Relaxed structures from a DFT study of Ni on Si's site at the Frank partial of interstitial type in Si (Fd-3m)

They can include metastable forms and reference structures, such as a clean host or a free molecule. Learned potentials proposed many of the starting structures, and made any amorphous part.

The defect in the dipole's cell (NiSi623, charge -1, net moment 1 μB), relaxed in r2SCAN:
624
Lattice="20.0514 -20.3168 -0.0005 20.2121 20.3168 -0.0013 0 0 15.3992" pbc="T T T"
Si 25.356 -12.393 0.021
Si 18.643 -9.756 0.023
Si 14.11 -9.158 0.013
Si 20.893 -9.011 0.04
Si 14.135 -6.765 0.049
Si 30.071 3.903 0.015
Si 30.055 6.41 0.028
Si 25.576 6.764 0.045
Si 18.803 9.024 0.038
Si 25.595 9.158 0.007
Si 21.054 9.768 0.018
Si 14.333 12.41 0.018
Si 25.373 -10.049 0.056
Si 27.657 -9.518 0.098
Si 27.656 -7.135 0.108
Si 20.92 -6.66 0.078
Si 29.919 -6.549 0.115
Si 23.199 -5.974 0.094
Si 16.368 -5.892 0.07
Si 29.941 -4.152 0.144
Si 23.243 -3.601 0.13
Si 16.384 -3.512 0.118
Si 25.527 -2.894 0.147
Si 11.803 -2.808 0.123
Si 18.662 -2.735 0.125
Si 21.044 2.747 0.124
Si 27.906 2.761 0.114
Si 23.325 3.52 0.114
Si 16.455 3.609 0.137
Si 23.339 5.9 0.066
Si 16.499 5.985 0.097
Si 9.776 6.562 0.13
Si 18.779 6.672 0.076
Si 12.041 7.147 0.116
Si 12.038 9.53 0.096
Si 14.322 10.065 0.056
Si 25.503 -0.481 0.246
Si 18.716 -0.363 0.188
Si 20.992 0.376 0.184
Si 14.168 2.9 0.166
Si 9.757 4.165 0.177
Si 27.762 0.286 0.34
Si 14.177 0.479 0.28
Si 11.917 -0.292 0.428
Ni 31.098 1.522 1.255
Si 8.297 -1.344 1.476
Si 6.009 -1.142 1.602
Si 35.758 -1.873 1.743
Si 33.632 -1.012 1.658
Si 5.944 1.12 1.659
Si 33.266 1.281 1.691
Si 3.832 1.952 1.742
Si 37.778 1.985 1.733
Si 22.08 18.346 1.734
Si 19.718 -19.145 1.752
Si 17.556 -15.989 1.846
Si 6.396 -4.781 1.842
Si 8.511 -3.64 1.844
Si 22.131 16.003 1.837
Si 19.933 19.161 1.752
Si 24.114 -16.065 1.873
Si 19.752 -15.2 1.861
Si 26.441 -13.253 1.945
Si 13.096 -13.151 1.897
Si 19.751 -12.867 1.904
Si 15.277 -12.201 1.904
Si 21.988 -12.139 1.923
Si 15.276 -9.849 1.936
Si 10.808 -9.576 1.9
Si 10.867 -7.198 1.893
Si 33.312 -4.715 1.894
Si 35.594 -4.192 1.868
Si 6.36 4.737 1.9
Si 33.373 4.855 1.875
Si 28.854 7.166 1.895
Si 22.204 9.026 1.946
Si 28.909 9.553 1.891
Si 24.436 9.875 1.926
Si 17.705 12.163 1.917
Si 24.444 12.234 1.888
Si 19.942 12.886 1.897
Si 26.63 13.206 1.87
Si 13.247 13.273 1.942
Si 19.933 15.219 1.853
Si 28.74 -10.438 2.026
Si 22.014 -9.801 1.962
Si 24.293 -9.171 1.983
Si 17.504 -9.004 1.953
Si 30.998 -7.486 2.027
Si 24.322 -6.803 2.014
Si 17.521 -6.644 1.991
Si 26.607 -6.175 2.035
Si 12.979 -6.021 1.976
Si 19.783 -5.876 2.006
Si 12.973 -3.588 2.038
Si 19.817 -3.513 2.046
Si 24.484 2.733 2.044
Si 19.89 3.53 2.044
Si 26.749 3.581 2.027
Si 31.378 3.589 2.001
Si 19.922 5.894 2.004
Si 26.733 6.013 1.97
Si 13.109 6.212 2.044
Si 22.187 6.663 1.986
Si 15.39 6.832 2.018
Si 8.693 7.498 2.039
Si 15.411 9.196 1.982
Si 17.687 9.825 1.959
Si 10.954 10.45 2.024
Si 26.662 -3.755 2.061
Si 28.952 -3.082 2.091
Si 22.104 -2.788 2.058
Si 15.231 -2.728 2.05
Si 22.135 -0.413 2.116
Si 17.575 0.426 2.121
Si 17.601 2.802 2.064
Si 10.792 3.157 2.137
Si 13.071 3.804 2.082
Si 15.308 -0.334 2.177
Si 24.404 0.339 2.159
Si 28.926 -0.588 2.294
Si 10.875 0.719 2.428
Si 30.996 0.31 3.147
Si 8.822 -0.071 3.338
Si 5.032 -1.936 3.549
Si 34.582 1.957 3.516
Si 32.48 -1.537 3.592
Si 2.877 -1.164 3.65
Si 36.748 1.185 3.632
Si 7.145 1.592 3.58
Si 20.74 -18.343 3.681
Si 36.825 -1.127 3.655
Si 2.828 1.151 3.666
Si 18.911 18.362 3.675
Si 20.827 -16 3.781
Si 23.045 -15.264 3.801
Si 16.487 -15.212 3.788
Si 16.434 -12.89 3.824
Si 23.077 -12.949 3.844
Si 18.647 -12.089 3.836
Si 11.954 -10.213 3.832
Si 9.715 -6.545 3.807
Si 5.19 -4.227 3.757
Si 9.737 -4.155 3.792
Si 32.235 -3.839 3.813
Si 7.442 3.877 3.822
Si 30.004 4.176 3.82
Si 34.54 4.246 3.791
Si 30 6.565 3.823
Si 32.119 7.744 3.819
Si 27.757 10.221 3.816
Si 21.058 12.11 3.825
Si 27.804 12.59 3.796
Si 23.274 12.912 3.809
Si 16.611 12.978 3.833
Si 23.231 15.235 3.767
Si 16.631 15.297 3.784
Si 18.854 16.018 3.772
Si 25.357 -12.391 3.87
Si 25.374 -10.047 3.905
Si 18.651 -9.748 3.874
Si 27.658 -9.515 3.946
Si 14.113 -9.147 3.863
Si 20.901 -9.003 3.891
Si 14.135 -6.757 3.899
Si 20.928 -6.652 3.927
Si 23.208 -5.965 3.943
Si 16.369 -5.888 3.92
Si 23.338 5.902 3.913
Si 16.499 5.984 3.946
Si 18.779 6.672 3.925
Si 25.575 6.767 3.889
Si 18.803 9.024 3.886
Si 25.595 9.16 3.852
Si 12.038 9.53 3.945
Si 21.054 9.768 3.867
Si 14.323 10.063 3.904
Si 14.335 12.408 3.863
Si 27.656 -7.13 3.957
Si 29.916 -6.541 3.961
Si 29.929 -4.139 3.994
Si 23.256 -3.59 3.977
Si 16.385 -3.509 3.968
Si 25.547 -2.883 3.997
Si 11.802 -2.807 3.972
Si 18.663 -2.733 3.975
Si 18.716 -0.362 4.037
Si 20.992 0.377 4.031
Si 21.045 2.748 3.972
Si 27.931 2.824 3.963
Si 14.168 2.899 4.016
Si 23.325 3.522 3.959
Si 16.455 3.608 3.986
Si 9.756 4.165 4.027
Si 9.776 6.562 3.979
Si 12.041 7.147 3.965
Si 25.574 -0.468 4.092
Si 14.176 0.479 4.13
Si 27.854 0.314 4.21
Si 11.915 -0.292 4.278
Si 8.296 -1.343 5.326
Si 31.441 1.412 5.272
Si 6.008 -1.144 5.453
Si 33.727 -1.08 5.505
Si 5.942 1.118 5.51
Si 33.714 1.185 5.478
Si 19.715 -19.144 5.596
Si 35.831 -1.932 5.581
Si 3.831 1.952 5.592
Si 37.775 1.988 5.572
Si 22.077 18.347 5.582
Si 19.928 19.16 5.597
Si 24.114 -16.065 5.723
Si 17.568 -15.988 5.704
Si 19.761 -15.201 5.716
Si 13.082 -13.182 5.738
Si 10.864 -7.189 5.746
Si 6.397 -4.782 5.691
Si 33.328 -4.714 5.734
Si 35.623 -4.233 5.716
Si 8.511 -3.64 5.694
Si 31.213 3.681 5.732
Si 6.359 4.737 5.75
Si 33.32 4.814 5.71
Si 28.898 9.581 5.749
Si 24.445 12.234 5.738
Si 19.944 12.884 5.746
Si 26.632 13.205 5.718
Si 19.935 15.217 5.701
Si 22.133 16.003 5.686
Si 26.441 -13.253 5.794
Si 19.754 -12.868 5.756
Si 15.264 -12.212 5.751
Si 21.989 -12.143 5.774
Si 15.271 -9.856 5.785
Si 22.011 -9.807 5.813
Si 10.805 -9.563 5.755
Si 24.286 -9.181 5.833
Si 17.501 -9.007 5.802
Si 17.52 -6.646 5.84
Si 12.978 -6.018 5.827
Si 26.728 6.033 5.821
Si 22.187 6.663 5.834
Si 28.839 7.206 5.755
Si 22.205 9.026 5.794
Si 15.412 9.195 5.83
Si 17.688 9.827 5.806
Si 24.438 9.875 5.775
Si 17.706 12.165 5.761
Si 13.25 13.273 5.784
Si 28.74 -10.436 5.874
Si 30.999 -7.481 5.873
Si 24.31 -6.817 5.865
Si 26.59 -6.199 5.887
Si 19.784 -5.876 5.855
Si 26.628 -3.792 5.917
Si 12.972 -3.585 5.889
Si 19.819 -3.513 5.893
Si 22.109 -2.786 5.905
Si 15.23 -2.727 5.9
Si 24.484 2.742 5.888
Si 17.601 2.803 5.913
Si 19.89 3.53 5.892
Si 26.743 3.601 5.873
Si 13.071 3.804 5.931
Si 19.923 5.894 5.853
Si 13.109 6.211 5.894
Si 15.39 6.831 5.868
Si 8.693 7.499 5.888
Si 10.955 10.453 5.871
Si 28.904 -3.145 5.961
Si 22.148 -0.41 5.954
Si 15.308 -0.333 6.026
Si 24.424 0.346 5.992
Si 17.574 0.427 5.969
Si 10.791 3.157 5.987
Si 28.831 -0.706 6.226
Si 10.871 0.719 6.279
Si 30.879 0.092 7.102
Si 8.817 -0.071 7.19
Si 5.032 -1.941 7.4
Si 32.539 -1.574 7.425
Si 7.136 1.591 7.434
Si 34.668 1.962 7.432
Si 20.736 -18.345 7.531
Si 2.876 -1.166 7.499
Si 36.834 -1.135 7.509
Si 2.825 1.149 7.515
Si 36.812 1.179 7.51
Si 18.92 18.357 7.53
Si 20.831 -16.003 7.635
Si 16.469 -15.214 7.631
Si 5.194 -4.233 7.611
Si 9.735 -4.152 7.645
Si 34.514 4.251 7.626
Si 23.233 15.233 7.617
Si 16.643 15.279 7.643
Si 18.861 16.014 7.624
Si 23.048 -15.266 7.653
Si 23.077 -12.951 7.695
Si 16.428 -12.893 7.671
Si 25.356 -12.394 7.721
Si 18.642 -12.092 7.684
Si 11.953 -10.222 7.68
Si 18.646 -9.751 7.723
Si 14.11 -9.151 7.712
Si 20.896 -9.007 7.74
Si 14.134 -6.76 7.749
Si 9.714 -6.54 7.662
Si 32.248 -3.862 7.657
Si 7.441 3.876 7.672
Si 29.959 4.173 7.659
Si 29.987 6.558 7.671
Si 25.57 6.774 7.743
Si 32.114 7.733 7.662
Si 18.805 9.025 7.735
Si 25.592 9.166 7.706
Si 21.057 9.767 7.717
Si 27.75 10.236 7.677
Si 21.059 12.109 7.675
Si 14.336 12.407 7.71
Si 27.8 12.601 7.653
Si 23.277 12.91 7.66
Si 16.616 12.964 7.687
Si 25.372 -10.05 7.756
Si 27.657 -9.519 7.796
Si 27.655 -7.137 7.808
Si 20.922 -6.656 7.777
Si 29.919 -6.553 7.815
Si 23.201 -5.971 7.793
Si 16.368 -5.89 7.769
Si 23.245 -3.595 7.829
Si 16.385 -3.51 7.817
Si 11.802 -2.807 7.824
Si 18.664 -2.734 7.822
Si 21.044 2.749 7.82
Si 27.899 2.817 7.811
Si 23.324 3.524 7.807
Si 16.456 3.609 7.836
Si 23.337 5.904 7.764
Si 16.5 5.984 7.796
Si 9.775 6.561 7.829
Si 18.781 6.673 7.775
Si 12.04 7.146 7.814
Si 12.038 9.529 7.793
Si 14.323 10.062 7.752
Si 29.936 -4.156 7.852
Si 25.531 -2.889 7.851
Si 18.72 -0.362 7.882
Si 20.998 0.377 7.874
Si 14.168 2.9 7.866
Si 9.755 4.163 7.876
Si 25.527 -0.469 7.955
Si 14.175 0.479 7.979
Si 11.915 -0.292 8.127
Si 27.786 0.299 8.08
Si 31.387 1.356 9.112
Si 8.292 -1.345 9.179
Si 6.003 -1.143 9.305
Si 33.669 1.156 9.313
Si 35.84 -1.939 9.436
Si 33.731 -1.106 9.363
Si 5.929 1.119 9.364
Si 22.081 18.345 9.435
Si 19.736 -19.146 9.464
Si 17.558 -15.988 9.549
Si 8.51 -3.641 9.548
Si 3.814 1.949 9.451
Si 37.805 1.986 9.451
Si 31.189 3.64 9.548
Si 22.136 16.002 9.537
Si 19.933 19.158 9.453
Si 24.114 -16.069 9.575
Si 19.753 -15.202 9.563
Si 26.439 -13.256 9.645
Si 13.071 -13.199 9.582
Si 19.75 -12.87 9.605
Si 15.255 -12.222 9.598
Si 21.985 -12.145 9.623
Si 15.265 -9.864 9.634
Si 10.805 -9.57 9.604
Si 10.864 -7.194 9.596
Si 6.397 -4.787 9.551
Si 33.329 -4.727 9.586
Si 35.624 -4.24 9.565
Si 6.359 4.735 9.6
Si 33.298 4.792 9.553
Si 28.835 7.202 9.606
Si 22.206 9.026 9.648
Si 28.897 9.576 9.602
Si 24.439 9.875 9.632
Si 17.709 12.158 9.615
Si 24.445 12.234 9.593
Si 19.945 12.882 9.596
Si 26.635 13.197 9.583
Si 13.252 13.263 9.635
Si 19.939 15.215 9.553
Si 28.739 -10.441 9.725
Si 22.007 -9.81 9.662
Si 24.283 -9.185 9.683
Si 17.495 -9.013 9.652
Si 31 -7.492 9.725
Si 24.305 -6.822 9.715
Si 17.516 -6.651 9.69
Si 26.585 -6.207 9.736
Si 12.978 -6.02 9.677
Si 19.778 -5.88 9.705
Si 12.973 -3.587 9.738
Si 19.812 -3.517 9.744
Si 15.231 -2.728 9.75
Si 24.471 2.738 9.742
Si 19.891 3.531 9.743
Si 26.729 3.594 9.728
Si 19.924 5.896 9.705
Si 26.724 6.027 9.672
Si 13.109 6.212 9.743
Si 22.19 6.663 9.688
Si 15.39 6.831 9.717
Si 8.692 7.495 9.739
Si 15.412 9.195 9.679
Si 17.689 9.822 9.658
Si 10.955 10.445 9.722
Si 26.621 -3.801 9.766
Si 28.897 -3.158 9.809
Si 22.099 -2.79 9.757
Si 22.126 -0.414 9.809
Si 17.576 0.427 9.816
Si 17.602 2.803 9.763
Si 10.792 3.156 9.836
Si 13.071 3.804 9.781
Si 15.309 -0.333 9.874
Si 24.391 0.343 9.854
Si 28.809 -0.723 10.075
Si 10.875 0.719 10.128
Si 8.821 -0.07 11.037
Si 30.859 0.068 10.962
Si 5.027 -1.935 11.253
Si 32.529 -1.586 11.279
Si 7.142 1.592 11.277
Si 34.623 1.944 11.275
Si 20.717 -18.347 11.412
Si 2.869 -1.164 11.355
Si 36.833 -1.137 11.365
Si 2.811 1.15 11.383
Si 36.778 1.177 11.358
Si 18.919 18.358 11.384
Si 20.824 -16.004 11.484
Si 23.043 -15.268 11.502
Si 16.458 -15.222 11.477
Si 23.073 -12.953 11.545
Si 16.421 -12.9 11.519
Si 18.636 -12.097 11.533
Si 11.952 -10.231 11.529
Si 9.716 -6.549 11.514
Si 5.187 -4.226 11.462
Si 9.738 -4.158 11.496
Si 32.245 -3.873 11.506
Si 7.442 3.877 11.521
Si 29.961 4.147 11.495
Si 34.501 4.236 11.468
Si 29.993 6.533 11.514
Si 32.111 7.722 11.509
Si 27.768 10.201 11.549
Si 21.056 12.11 11.528
Si 27.81 12.576 11.517
Si 23.273 12.912 11.512
Si 16.617 12.963 11.537
Si 23.229 15.235 11.471
Si 16.645 15.277 11.493
Si 18.861 16.014 11.473
Si 25.354 -12.396 11.571
Si 25.37 -10.053 11.605
Si 18.643 -9.756 11.573
Si 27.655 -9.523 11.646
Si 14.107 -9.156 11.562
Si 20.892 -9.011 11.59
Si 14.133 -6.764 11.599
Si 20.918 -6.66 11.626
Si 23.197 -5.976 11.643
Si 16.366 -5.892 11.619
Si 23.341 5.902 11.619
Si 16.499 5.985 11.646
Si 18.779 6.673 11.627
Si 25.58 6.765 11.602
Si 18.803 9.026 11.589
Si 25.598 9.157 11.561
Si 12.038 9.527 11.645
Si 21.055 9.768 11.569
Si 14.323 10.059 11.602
Si 14.338 12.403 11.562
Si 27.651 -7.143 11.658
Si 29.916 -6.561 11.663
Si 29.932 -4.167 11.699
Si 23.239 -3.601 11.678
Si 16.383 -3.512 11.668
Si 25.524 -2.898 11.7
Si 11.803 -2.809 11.674
Si 18.661 -2.735 11.674
Si 18.71 -0.364 11.734
Si 20.984 0.377 11.727
Si 21.042 2.748 11.673
Si 27.895 2.801 11.658
Si 14.169 2.9 11.715
Si 23.322 3.522 11.664
Si 16.456 3.609 11.686
Si 9.756 4.163 11.727
Si 9.776 6.561 11.679
Si 12.041 7.145 11.665
Si 25.512 -0.478 11.803
Si 14.178 0.479 11.828
Si 27.768 0.281 11.929
Si 11.918 -0.293 11.977
Si 8.297 -1.343 13.025
Si 31.335 1.289 12.977
Si 6.009 -1.142 13.152
Si 33.719 -1.107 13.22
Si 5.945 1.12 13.21
Si 33.623 1.154 13.172
Si 19.674 -19.144 13.333
Si 35.829 -1.936 13.288
Si 3.835 1.952 13.296
Si 37.719 1.98 13.331
Si 22.07 18.349 13.29
Si 19.919 19.161 13.312
Si 24.114 -16.065 13.424
Si 17.548 -15.993 13.396
Si 19.747 -15.207 13.411
Si 13.069 -13.21 13.429
Si 15.251 -12.226 13.447
Si 10.867 -7.205 13.448
Si 6.396 -4.781 13.394
Si 33.332 -4.731 13.432
Si 35.624 -4.238 13.412
Si 8.511 -3.639 13.395
Si 31.201 3.584 13.371
Si 6.359 4.737 13.45
Si 33.292 4.779 13.399
Si 24.444 12.233 13.441
Si 19.942 12.886 13.449
Si 26.63 13.207 13.424
Si 19.931 15.218 13.408
Si 22.128 16.006 13.389
Si 26.44 -13.254 13.495
Si 19.744 -12.874 13.454
Si 21.981 -12.149 13.473
Si 15.264 -9.868 13.483
Si 22.004 -9.813 13.511
Si 10.808 -9.585 13.457
Si 24.279 -9.189 13.532
Si 17.494 -9.015 13.501
Si 17.516 -6.652 13.54
Si 12.978 -6.024 13.528
Si 26.738 6.009 13.53
Si 22.187 6.662 13.538
Si 28.885 7.114 13.497
Si 22.205 9.025 13.497
Si 15.411 9.197 13.532
Si 28.921 9.518 13.48
Si 17.686 9.828 13.511
Si 24.437 9.873 13.479
Si 17.704 12.166 13.472
Si 13.252 13.261 13.484
Si 28.74 -10.439 13.575
Si 31 -7.49 13.577
Si 24.3 -6.828 13.564
Si 26.579 -6.213 13.586
Si 19.778 -5.882 13.556
Si 26.613 -3.813 13.613
Si 12.973 -3.589 13.589
Si 19.812 -3.518 13.595
Si 28.884 -3.17 13.648
Si 22.099 -2.791 13.608
Si 15.23 -2.729 13.6
Si 24.477 2.732 13.594
Si 17.601 2.802 13.614
Si 19.89 3.53 13.595
Si 26.742 3.58 13.584
Si 13.072 3.804 13.631
Si 19.922 5.894 13.555
Si 13.109 6.211 13.594
Si 15.39 6.832 13.568
Si 8.693 7.498 13.589
Si 10.955 10.448 13.573
Si 22.119 -0.415 13.658
Si 15.308 -0.334 13.726
Si 24.382 0.339 13.701
Si 17.575 0.426 13.67
Si 10.793 3.157 13.686
Si 28.818 -0.746 13.893
Si 10.877 0.719 13.978
Si 8.824 -0.071 14.887
Si 30.801 0.046 14.881
Si 5.033 -1.936 15.099
Si 32.491 -1.584 15.115
Si 7.148 1.592 15.129
Si 20.74 -18.344 15.236
Si 2.877 -1.164 15.2
Si 36.807 -1.132 15.224
Si 2.828 1.151 15.217
Si 34.467 1.939 15.192
Si 18.899 18.365 15.241
Si 20.826 -16.001 15.331
Si 16.459 -15.225 15.326
Si 5.189 -4.226 15.308
Si 9.738 -4.155 15.342
Si 32.254 -3.87 15.349
Si 36.666 1.178 15.252
Si 34.498 4.241 15.317
Si 23.23 15.235 15.317
Si 18.848 16.02 15.327
Si 23.044 -15.264 15.351
Si 16.419 -12.901 15.369
Si 23.075 -12.95 15.394
Si 18.635 -12.097 15.383
Si 11.956 -10.242 15.381
Si 9.715 -6.545 15.359
Si 7.443 3.878 15.371
Si 32.12 7.701 15.367
Si 27.755 10.222 15.375
Si 21.057 12.11 15.376
Si 27.804 12.591 15.35
Si 23.273 12.912 15.36
Si 16.61 12.979 15.395
Si 16.627 15.298 15.356
